Relaxed surfaces of CrO2H (Pmn21)

Miller indices refer to the conventional cell with roughly a = 3.0 Å, b = 4.3 Å, c = 4.9 Å. A slab's termination, or an adsorbate's site, needn't be the most stable one. Unless it was free, the lattice is the bulk crystal's, which may come from another functional.

A (010) slab (12 Cr, 12 H and 24 O atoms), relaxed in r2SCAN+U:
48
Lattice="4.8798 0 0 0 5.9143 0 0 0 29.0451" pbc="T T F"
H 3.744 1.48 7.485
H 3.736 4.437 7.493
O 4.57 1.482 7.975
O 4.566 4.439 7.976
Cr 0.033 0.005 9.254
Cr 0.033 2.962 9.253
O 3.246 2.952 10.11
O 3.246 5.91 10.11
O 0.839 1.486 10.229
O 0.839 4.443 10.229
Cr 2.545 1.475 11.175
Cr 2.545 4.432 11.174
H 0.015 1.482 11.505
H 0.014 4.439 11.505
O 4.267 1.477 12.309
O 4.267 4.434 12.308
O 1.831 2.956 12.389
O 1.831 5.912 12.389
H 2.448 2.953 13.209
H 2.448 5.91 13.208
Cr 0.106 0 13.51
Cr 0.106 2.958 13.51
O 3.28 2.952 14.476
O 3.28 5.909 14.476
O 0.84 1.48 14.569
O 0.841 4.437 14.569
Cr 2.546 1.474 15.535
Cr 2.546 4.432 15.535
H 0.008 1.479 15.837
H 0.008 4.436 15.836
O 4.271 1.477 16.656
O 1.827 2.955 16.737
O 4.271 4.434 16.656
O 1.827 5.912 16.736
H 2.454 2.95 17.54
H 2.454 5.907 17.54
Cr 0.105 0 17.871
Cr 0.105 2.957 17.871
O 3.279 2.946 18.816
O 3.279 5.903 18.816
O 0.806 1.48 18.935
O 0.806 4.437 18.935
Cr 2.473 1.47 19.792
Cr 2.473 4.427 19.792
O 2.126 2.95 21.069
O 2.13 5.907 21.07
H 1.296 2.952 21.552
H 1.304 5.909 21.56

A (001) slab (12 Cr, 12 H and 24 O atoms), relaxed in r2SCAN+U with the first 16 atoms held:
48
Lattice="5.249 0 0 1.9192 4.8878 0 0 0 27.9218" pbc="T T F"
O 1.751 1.195 12.02
O 5.335 3.639 12.02
H 1.069 0.728 12.637
H 4.654 3.172 12.637
Cr 3.577 0.648 12.73
Cr 1.912 3.092 12.73
O 0.043 0.025 13.462
O 3.627 2.469 13.462
O 2.666 0.027 14.46
O 1.001 2.471 14.46
H 3.347 0.494 15.077
H 1.682 2.938 15.077
Cr 0.839 0.574 15.17
Cr 4.423 3.018 15.17
O 4.374 1.197 15.902
O 2.709 3.641 15.902
O 1.96 1.337 7.074
O 5.544 3.781 7.074
H 1.186 0.811 7.366
H 4.77 3.255 7.366
Cr 3.553 0.633 7.984
Cr 1.888 3.077 7.983
O 0.09 0.063 8.538
O 3.674 2.506 8.538
O 2.695 0.045 9.568
O 1.03 2.489 9.567
Cr 0.943 0.641 10.195
Cr 4.527 3.085 10.195
H 3.7 0.731 10.386
H 2.035 3.175 10.385
O 4.4 1.212 10.967
O 2.735 3.655 10.967
O 1.741 1.19 16.875
O 5.326 3.634 16.875
H 1.048 0.716 17.476
H 4.632 3.16 17.476
Cr 3.548 0.629 17.661
Cr 1.883 3.073 17.661
O 0.043 0.029 18.299
O 3.627 2.473 18.299
O 2.686 0.045 19.317
O 1.021 2.489 19.317
Cr 0.902 0.618 19.88
Cr 4.486 3.062 19.88
H 3.783 0.794 20.492
H 2.118 3.238 20.492
O 4.556 1.32 20.788
O 2.891 3.764 20.788

A (110) slab (12 Cr, 12 H and 24 O atoms), relaxed in r2SCAN+U:
48
Lattice="4.8798 0 0 0 5.249 0 0 0 27.671" pbc="T T F"
O 0.789 0.838 7.181
O 1.631 3.463 7.175
H 2.287 4.157 7.435
H 0.135 1.532 7.452
Cr 2.397 1.793 7.861
Cr 0.028 4.413 7.868
O 3.197 0.043 8.3
O 4.106 2.668 8.308
O 1.706 1.825 9.62
O 0.717 4.452 9.629
Cr 2.414 0.064 10.096
Cr 0.013 2.693 10.13
H 4.762 0.222 10.302
H 2.531 2.827 10.277
O 4.145 0.913 10.754
O 3.134 3.526 10.751
O 1.703 0.17 12.025
O 0.703 2.798 12.025
H 2.316 0.85 12.491
Cr 4.854 1.089 12.644
Cr 2.391 3.597 12.61
H 4.757 3.805 12.7
O 3.143 1.884 13.203
O 4.139 4.497 13.178
O 0.703 1.121 14.467
O 1.7 3.758 14.492
Cr 2.414 1.917 15.027
H 2.317 4.45 14.97
Cr 4.831 4.658 15.061
H 4.756 2.155 15.18
O 3.143 0.208 15.645
O 4.143 2.836 15.645
O 1.705 2.092 16.916
O 0.694 4.728 16.919
H 0.092 0.179 17.393
H 2.322 2.783 17.369
Cr 2.453 0.312 17.54
Cr 4.853 2.941 17.574
O 3.157 3.802 18.041
O 4.146 1.18 18.05
O 1.667 0.337 19.362
O 0.757 2.963 19.37
Cr 4.837 1.212 19.809
Cr 2.469 3.842 19.802
H 2.575 1.473 20.218
H 4.728 4.097 20.235
O 3.229 2.167 20.489
O 4.071 4.792 20.495
